Relaxed structures from a DFT study of an O vacancy near the interface of Al2O3 on GaN(0001)

They can include metastable forms and reference structures, such as a clean host or a free molecule. Learned potentials proposed many of the starting structures, and made any amorphous part.

A periodic cell (Al104Ga150H8N150O157, charge -1, net moment 1 μB), relaxed in HSE06:
569
Lattice="11.037 11.47 0 -11.92 11.47 0 -0.3313 -0.3754 23.6772" pbc="T T T"
N -3.625 5.499 0.044
N 0.785 10.096 0.045
N 2.531 4.02 0.071
N -0.526 4.793 0.132
N 8.287 13.934 0.123
N -3.227 13.985 0.128
N 2.038 15.492 0.084
N 0.37 21.589 0.052
N 0.334 1.703 0.203
N 4.836 6.258 0.197
N 6.963 8.546 0.218
N -4.521 8.557 0.157
N -7.578 9.369 0.191
N 3.908 9.363 0.192
N -5.385 11.644 0.243
N -0.142 13.19 0.21
N -1.071 16.32 0.154
N 4.299 17.738 0.172
N 1.71 7.069 0.265
N -1.436 7.84 0.3
N -2.34 10.912 0.289
N 9.158 10.907 0.292
N 6.087 11.64 0.251
N 1.241 18.543 0.271
N -1.809 19.378 0.33
Ga -8.929 10.644 0.75
Ga 2.546 10.621 0.743
Ga -6.767 12.955 0.672
Ga 4.705 12.95 0.674
Ga -9.759 13.681 0.698
Ga 1.691 13.674 0.704
Ga 6.896 15.211 0.674
Ga -4.636 15.329 0.695
Ga -7.588 15.948 0.748
Ga 3.838 15.945 0.748
Ga -1.01 3.015 0.776
Ga 1.233 5.251 0.798
Ga -1.907 6.009 0.804
Ga -4.931 6.753 0.772
Ga 3.539 7.558 0.82
Ga 0.351 8.358 0.835
Ga -5.814 9.833 0.83
Ga 5.675 9.808 0.847
Ga -0.526 11.355 0.799
Ga -1.494 14.528 0.791
Ga 0.72 16.738 0.807
Ga -5.136 18.108 0.826
Ga 3.034 19.046 0.824
Ga -0.954 22.818 0.805
Ga -2.798 9.099 0.887
Ga 8.692 9.086 0.895
Ga -3.636 12.24 0.859
Ga 7.852 12.199 0.855
Ga -2.473 17.613 0.873
Ga -0.07 19.864 0.861
N 2.113 2.211 2.674
N -0.981 2.981 2.727
N 4.308 4.491 2.72
N 1.227 5.269 2.744
N -4.951 6.792 2.734
N -8.931 10.634 2.717
N 2.538 10.623 2.711
N -0.528 11.38 2.744
N -6.734 12.92 2.67
N 4.737 12.918 2.667
N 1.665 13.676 2.677
N -1.424 14.454 2.742
N -4.521 15.201 2.731
N 6.946 15.206 2.676
N 3.858 15.965 2.713
N -1.87 6.021 2.755
N 3.445 7.562 2.761
N 0.354 8.334 2.771
N -2.758 9.097 2.81
N 8.732 9.105 2.83
N -5.83 9.86 2.768
N 5.645 9.861 2.786
N 10.957 11.386 2.75
N -3.632 12.171 2.787
N 7.843 12.17 2.785
N 0.783 16.74 2.751
N -2.281 17.504 2.844
N -5.378 18.255 2.799
N 2.998 19.039 2.763
N -0.069 19.819 2.8
Ga -8.485 12.418 3.344
Ga 2.985 12.409 3.341
Ga -6.278 14.693 3.346
Ga 5.191 14.69 3.33
Ga 0.354 1.708 3.358
Ga 2.553 3.984 3.359
Ga -0.536 4.757 3.384
Ga -3.642 5.503 3.359
Ga 4.776 6.274 3.361
Ga 1.681 7.049 3.388
Ga -1.421 7.809 3.388
Ga -4.524 8.573 3.406
Ga 6.964 8.57 3.412
Ga -7.609 9.364 3.376
Ga 3.87 9.357 3.376
Ga 0.794 10.117 3.4
Ga -2.303 10.891 3.399
Ga 9.18 10.893 3.403
Ga -5.413 11.664 3.37
Ga 6.063 11.659 3.37
Ga -0.096 13.175 3.361
Ga -3.197 13.962 3.392
Ga 8.28 13.961 3.369
Ga 2.1 15.452 3.359
Ga -0.974 16.228 3.413
Ga -4.063 16.975 3.404
Ga 4.319 17.746 3.358
Ga 1.232 18.519 3.404
Ga -1.849 19.295 3.418
Ga 0.361 21.599 3.413
N 0.347 1.7 5.319
N 2.539 3.987 5.322
N -0.537 4.754 5.339
N -3.632 5.519 5.314
N 4.757 6.291 5.325
N 1.663 7.045 5.341
N -1.418 7.809 5.341
N -7.611 9.358 5.329
N 3.863 9.358 5.33
N 0.781 10.107 5.347
N -5.402 11.652 5.323
N 6.075 11.658 5.323
N -8.495 12.41 5.307
N 2.98 12.407 5.304
N -0.094 13.161 5.323
N 8.296 13.947 5.327
N -6.28 14.695 5.312
N 5.199 14.697 5.294
N 2.099 15.453 5.323
N 4.318 17.76 5.315
N -4.513 8.588 5.351
N 6.97 8.595 5.363
N -2.296 10.881 5.351
N 9.186 10.891 5.354
N -3.176 13.936 5.352
N -0.969 16.214 5.371
N -4.066 16.985 5.357
N 1.226 18.512 5.355
N -1.851 19.29 5.371
N 0.347 21.584 5.357
Ga 4.314 4.503 5.93
Ga 4.742 12.92 5.947
Ga 3.872 15.969 5.926
Ga -0.088 -0.078 5.992
Ga 2.104 2.206 5.971
Ga -0.972 2.968 5.973
Ga 1.224 5.264 5.983
Ga -1.869 6.026 5.963
Ga -4.949 6.796 5.952
Ga 6.531 6.8 5.954
Ga -8.044 7.567 5.954
Ga 3.432 7.567 5.952
Ga 0.344 8.322 5.984
Ga -2.734 9.092 5.974
Ga 8.746 9.1 5.982
Ga -5.844 9.872 5.962
Ga 5.634 9.872 5.957
Ga -8.931 10.633 5.976
Ga 2.542 10.63 5.973
Ga -0.531 11.386 5.993
Ga -3.633 12.149 5.97
Ga 7.846 12.157 5.96
Ga -6.733 12.919 5.952
Ga 1.661 13.671 5.973
Ga -1.408 14.43 5.992
Ga -4.514 15.206 5.964
Ga 6.961 15.21 5.95
Ga 0.788 16.73 5.998
Ga -2.301 17.499 5.976
Ga -0.091 19.797 5.995
N 2.095 2.202 7.934
N -0.963 2.956 7.935
N -4.068 3.742 7.902
N 4.311 4.513 7.876
N -1.874 6.021 7.915
N -4.939 6.813 7.898
N 6.539 6.819 7.903
N -8.049 7.571 7.905
N 3.423 7.576 7.904
N 0.345 8.312 7.941
N -2.716 9.09 7.927
N 8.764 9.096 7.934
N -5.847 9.882 7.911
N 5.63 9.885 7.906
N -8.944 10.626 7.925
N 2.529 10.631 7.923
N -11.995 11.377 7.947
N -3.631 12.134 7.926
N 7.852 12.145 7.914
N -6.746 12.918 7.9
N 4.73 12.922 7.896
N 1.654 13.668 7.937
N -4.509 15.207 7.916
N 3.871 15.98 7.872
N -2.309 17.493 7.93
N -0.09 19.784 7.949
N 1.214 5.262 7.957
N -0.519 11.373 7.952
N -1.399 14.418 7.954
N 0.779 16.729 7.97
Ga -2.743 2.457 8.537
Ga 2.569 3.982 8.535
Ga -6.71 6.296 8.49
Ga 4.768 6.304 8.486
Ga -4.503 8.616 8.517
Ga 6.976 8.621 8.514
Ga -7.615 9.361 8.539
Ga 3.862 9.368 8.534
Ga 6.072 11.675 8.546
Ga -3.183 13.92 8.539
Ga -6.291 14.703 8.503
Ga 5.192 14.703 8.505
Ga 2.13 15.445 8.543
Ga 0.343 1.672 8.617
Ga -0.575 4.75 8.575
Ga -3.636 5.527 8.558
Ga 1.675 7.056 8.572
Ga -1.415 7.787 8.582
Ga -10.689 10.086 8.61
Ga 0.789 10.082 8.612
Ga -2.286 10.877 8.582
Ga 9.194 10.885 8.575
Ga -5.413 11.672 8.564
Ga -8.499 12.399 8.573
Ga 2.979 12.401 8.583
Ga -0.091 13.135 8.633
Ga -1.015 16.218 8.581
Ga -4.079 17.002 8.554
Ga 1.238 18.526 8.576
Ga -1.853 19.262 8.584
N -6.696 6.312 10.415
N 4.781 6.325 10.41
N 6.988 8.675 10.447
N -6.298 14.722 10.431
N 5.189 14.722 10.433
N -2.738 2.462 10.474
N 2.599 3.979 10.496
N -3.664 5.531 10.522
N -1.412 7.751 10.536
N -4.494 8.666 10.451
N -7.627 9.368 10.479
N 3.853 9.384 10.473
N -2.264 10.883 10.531
N 9.219 10.892 10.523
N -5.445 11.721 10.519
N 6.054 11.722 10.491
N -8.527 12.389 10.526
N 2.957 12.396 10.54
N -3.179 13.924 10.473
N 2.158 15.441 10.504
N -4.111 17.007 10.519
N -1.85 19.227 10.538
N 0.335 1.637 10.608
N -0.603 4.746 10.551
N 1.699 7.027 10.559
N -10.68 10.019 10.574
N 0.802 10.015 10.578
N -0.094 13.099 10.633
N -1.045 16.214 10.557
N 1.258 18.498 10.558
Ga 1.222 5.215 11.001
Ga -4.531 15.189 11.03
Ga 0.784 16.686 10.997
Ga -1.005 2.932 11.141
Ga -4.089 3.717 11.055
Ga 4.375 4.563 11.063
Ga -4.966 6.868 11.067
Ga 6.51 6.88 11.069
Ga -7.988 7.58 11.084
Ga 3.491 7.597 11.073
Ga -2.708 9.104 11.093
Ga 8.775 9.116 11.084
Ga -5.853 9.919 11.068
Ga 5.631 9.932 11.057
Ga -1.444 14.396 11.136
Ga 3.933 16.02 11.072
Ga 2.114 2.21 11.162
Ga 0.336 8.232 11.248
Ga -8.943 10.606 11.197
Ga 2.537 10.613 11.209
Ga -3.642 12.145 11.167
Ga 7.842 12.148 11.166
Ga -6.795 12.996 11.169
Ga 4.713 12.982 11.156
Ga 1.682 13.682 11.209
Ga -0.102 19.706 11.247
Ga -1.944 6.02 11.274
Ga -11.988 11.274 11.29
Ga -0.51 11.262 11.303
Ga -2.388 17.495 11.263
H -3.598 12.113 12.708
H 7.885 12.12 12.706
O 1.094 5.011 12.833
O -4.89 7.372 12.834
O 6.585 7.418 12.829
O -4.618 14.816 12.845
O 0.674 16.503 12.827
O -7.591 7.484 12.884
O 3.897 7.548 12.872
O -2.407 8.946 12.92
O -6.162 9.974 12.882
O 5.327 10.045 12.869
O 4.389 13.341 12.946
O -7.212 13.455 12.939
O 6.872 14.83 12.878
O 4.31 16.21 12.926
O -7.132 16.275 12.906
O -2.835 20.452 12.914
O 1.826 2.418 12.995
O -1.076 3.002 13.083
O -2.435 6.127 13.14
O 0.219 7.828 13.149
O -0.25 10.682 13.099
O -8.924 10.813 13.077
O 2.546 10.831 13.094
O 1.405 13.939 13.05
O -1.523 14.463 13.069
O -2.89 17.627 13.12
O -0.684 22.195 13.091
O -0.203 19.326 13.156
Al -3.336 7.659 13.668
Al -6.317 14.786 13.725
Al -3.773 19.166 13.651
Al 0.541 3.556 13.776
Al -6.183 8.362 13.805
Al 5.3 8.439 13.8
Al 5.156 14.74 13.75
Al 0.065 15.067 13.778
Al -2.75 2.908 13.887
Al 4.063 6.112 13.887
Al 0.848 6.367 13.929
Al 4.161 10.966 13.937
Al -3.206 14.352 13.861
Al 3.589 17.52 13.916
Al 0.408 17.85 13.929
Al -7.336 10.858 13.955
Al -0.913 9.176 14.073
Al -1.343 20.685 14.065
Al -10.346 11.14 14.299
Al 1.13 11.076 14.32
Al -9.006 13.822 14.412
Al 2.373 13.851 14.553
O 2.456 6.201 14.719
O -3.246 12.789 14.743
O -4.521 8.612 14.849
O 6.981 8.651 14.838
O 8.222 12.811 14.763
O -0.724 16.689 14.793
O 1.993 17.66 14.763
O -0.263 5.251 14.855
Al -2.121 5.74 14.924
Al -2.578 17.218 14.892
O -7.234 9.391 14.982
O 4.27 9.475 14.966
O -6.376 11.925 14.978
O 5.112 11.96 15.039
O -7.786 15.038 14.956
O 3.67 15.025 15.01
O -6.388 6.84 15.054
O 5.084 6.905 15.054
O -1.86 7.625 15.108
O -2.962 15.504 15.12
O -2.256 19.113 15.08
O 0.444 0.78 15.205
O -2.515 4.035 15.175
O 0.688 9.553 15.233
O -2.044 10.234 15.204
O 9.462 10.278 15.216
O -8.843 12.18 15.17
O 0.002 12.214 15.185
O 2.63 12.196 15.216
O -5.246 14.416 15.175
O 6.211 14.453 15.235
O 0.279 21.098 15.22
O 1.428 3.114 15.299
Al -1.758 11.951 15.356
Al 9.728 12.006 15.383
O 0.887 14.6 15.364
Al -4.888 12.625 15.566
Al 6.6 12.654 15.611
O -4.399 17.422 15.642
O -3.942 5.953 15.692
Al -3.525 9.637 15.926
Al 7.986 9.654 15.929
Al -4.989 7.322 16.129
Al 6.518 7.349 16.111
Al -4.469 15.682 16.227
Al -4.02 4.232 16.29
Al 2.482 6.533 16.455
O -4.227 11.09 16.54
Al -7.411 12.301 16.477
Al 4.079 12.316 16.52
Al 1.974 17.949 16.515
Al 0.671 2.043 16.624
O 7.272 11.096 16.562
Al 0.183 13.415 16.645
Al -0.588 16.495 16.592
Al -0.102 5.182 16.654
Al -7.423 9.144 16.672
Al 4.108 9.196 16.655
Al -7.648 15.409 16.672
Al 3.905 15.415 16.738
O -1.124 1.563 16.805
O 0.767 6.699 16.791
O -8.914 8.209 16.847
O 2.659 8.231 16.825
O -1.581 12.884 16.829
Al 0.944 8.914 16.872
O -2.178 17.288 16.878
O 0.302 17.925 16.885
Al 0.538 20.599 16.883
O -1.718 5.848 16.973
Al -1.909 7.622 17.04
Al -2.274 19.084 16.998
O -3.925 19.748 17.049
O -3.546 8.289 17.087
O -5.774 12.899 17.176
O 5.731 12.912 17.228
O 5.357 8.085 17.342
O -8.126 13.815 17.258
O 3.375 13.826 17.303
O -6.051 15.955 17.256
O 3.175 5.202 17.367
O -6.174 8.034 17.353
O -0.762 8.903 17.447
O -7.504 10.748 17.445
O 5.476 15.981 17.384
O 2.785 16.668 17.416
O -1.146 20.392 17.415
O 0.146 3.668 17.488
O 4.003 10.768 17.486
O -0.471 15.003 17.507
O -3.4 15.265 17.685
O -2.965 3.84 17.769
Al -1.963 2.453 18.034
Al -2.349 13.915 17.999
Al -4.779 11.833 18.061
Al 6.704 11.806 18.087
O 1.079 12.842 18.117
O -10.414 12.908 18.145
O 1.516 9.79 18.455
O -9.927 9.876 18.465
Al -2.841 16.832 18.568
Al -2.421 5.364 18.711
O 8.059 12.638 18.748
O -3.426 12.651 18.732
O -2.217 18.669 18.917
O -1.815 7.21 19.019
Al -8.642 13.787 18.954
Al 2.818 13.776 18.981
Al -6.1 16.089 19.046
Al -6.427 7.679 19.075
Al 5.079 7.692 19.056
Al -1.211 9.329 19.126
Al -1.649 20.798 19.098
O -5.582 10.795 19.236
Al 1.09 11.407 19.184
Al -10.39 11.465 19.209
Al 5.431 16.107 19.215
O 4.639 6.01 19.337
O 5.918 10.789 19.283
O -0.643 11.036 19.317
O -1.079 22.518 19.28
Al 0.324 3.494 19.362
O 2.151 3.695 19.378
O -0.774 4.972 19.444
Al 2.926 5.335 19.391
O 1.645 6.64 19.447
O -7.753 8.816 19.414
O 3.74 8.811 19.434
O -2.806 10.128 19.384
O 8.682 10.121 19.381
Al 4.101 10.648 19.388
Al -7.401 10.653 19.353
Al -0.174 14.96 19.408
O 1.654 15.142 19.367
O -1.254 16.436 19.414
Al 2.469 16.783 19.383
O 4.189 17.482 19.427
O 1.222 18.113 19.448
O -0.922 2.231 19.471
O -1.375 13.67 19.496
O -4.444 16.674 19.457
O -8.533 12.07 19.584
O 2.939 12.055 19.606
O -7.122 14.741 19.626
Al 1.476 19.92 19.645
O -3.954 5.195 19.714
Al 1.932 8.444 19.662
Al -2.077 11.984 19.694
Al 9.42 11.983 19.695
O 4.331 14.75 19.684
Al -0.228 6.675 19.843
Al -0.662 18.139 19.805
O -5.003 8.108 19.946
O 6.499 8.087 19.924
Al -4.381 9.697 19.878
Al 7.117 9.666 19.912
O -0.347 19.973 20.041
O 0.088 8.499 20.101
O -10.352 11.197 21.13
O 1.13 11.167 21.13
Al -4.312 16.634 21.244
O 0.542 3.653 21.305
O 3.103 5.148 21.308
O -7.521 10.62 21.317
O 3.964 10.618 21.336
O -5.219 13.507 21.312
O 0.032 15.132 21.329
O 2.588 16.601 21.306
O -2.629 12.119 21.423
O 8.87 12.105 21.418
O 6.278 13.591 21.353
O 2.034 8.641 21.477
O -9.465 8.659 21.465
O -8.525 13.756 21.523
Al -6.679 14.405 21.543
O -6.061 16.21 21.513
O 5.348 16.251 21.533
O -2.519 3.858 21.593
O -0.723 6.318 21.57
O -4.254 9.762 21.645
O 2.919 13.755 21.551
Al 4.769 14.42 21.565
O -3.031 15.349 21.55
O -1.086 17.804 21.551
Al -3.888 5.129 21.659
O -3.476 6.923 21.733
O -6.67 7.646 21.746
O 4.838 7.63 21.745
O 7.243 9.736 21.67
Al -8.767 11.932 21.677
Al 2.701 11.918 21.68
O -1.47 9.271 21.759
Al 0.469 9.587 21.777
N -3.912 18.244 21.845
O -1.866 20.741 21.755
Al 0.015 21.072 21.784
Al 2.251 3.661 21.853
Al -0.874 4.518 21.928
Al -4.865 8.073 21.897
Al -3.631 13.623 21.921
Al 7.889 13.607 21.917
Al 1.746 15.122 21.867
Al -1.383 16.042 21.95
Al 4.552 5.883 22.024
Al 6.676 8.003 21.956
Al -7.84 9.008 22.013
Al 3.673 8.984 22.011
Al 4.017 17.368 21.987
Al -2.733 10.491 22.147
Al 8.771 10.461 22.15
Al -1.871 7.535 22.153
Al -2.31 18.957 22.177
H -0.022 1.302 22.862
H 1.381 6.725 22.924
H -5.679 11.243 22.902
H 5.796 11.214 22.91
H -0.504 12.799 22.868
H 0.882 18.199 22.93
N -8.835 11.988 23.649
N -6.699 14.31 23.625
N 2.63 11.986 23.658
N 4.792 14.34 23.654
